Relaxed surfaces of MnNi6O8 (Cmmm)

Miller indices refer to the conventional cell with roughly a = 8.3 Å, b = 5.9 Å, c = 5.9 Å. A slab's termination, or an adsorbate's site, needn't be the most stable one. Unless it was free, the lattice is the bulk crystal's, which may come from another functional.

A (100) slab (3 Mn, 18 Ni and 24 O atoms, net moment 9 μB), relaxed in r2SCAN+U with the first 15 atoms held:
45
Lattice="5.8582 0 0 0 5.9674 0 0 0 24.7289" pbc="T T F"
O 2.912 0 11.277
O 2.911 2.984 11.283
Ni 1.448 1.567 11.383
Ni 4.377 1.566 11.383
Ni 1.448 4.401 11.383
Ni 4.377 4.401 11.383
O 5.842 0 11.49
O 5.843 2.984 11.484
Ni 2.907 0 13.452
Mn 5.836 0 13.452
O 1.333 1.329 13.452
O 4.48 1.329 13.452
Ni 5.836 2.984 13.452
O 1.333 4.639 13.452
O 4.48 4.639 13.452
O 0.002 2.984 6.997
O 5.853 0 7.27
Ni 1.403 1.552 7.293
Ni 4.454 1.551 7.294
O 2.931 2.984 7.26
Ni 1.403 4.415 7.293
Ni 4.454 4.417 7.294
O 2.924 0 7.392
Mn 2.918 0 9.301
Ni 5.846 0 9.319
O 1.571 1.344 9.316
O 4.262 1.344 9.313
Ni 2.917 2.984 9.296
O 1.571 4.624 9.316
O 4.262 4.624 9.313
O 5.83 0 15.412
O 5.832 2.984 15.419
Ni 1.43 1.575 15.538
Ni 4.377 1.579 15.538
Ni 1.43 4.392 15.538
Ni 4.377 4.389 15.538
O 2.9 0 15.565
O 2.904 2.984 15.655
Mn 2.895 0 17.439
Ni 5.822 0 17.578
O 1.57 1.316 17.581
O 4.213 1.315 17.575
Ni 2.886 2.984 17.632
O 1.57 4.651 17.581
O 4.213 4.653 17.575
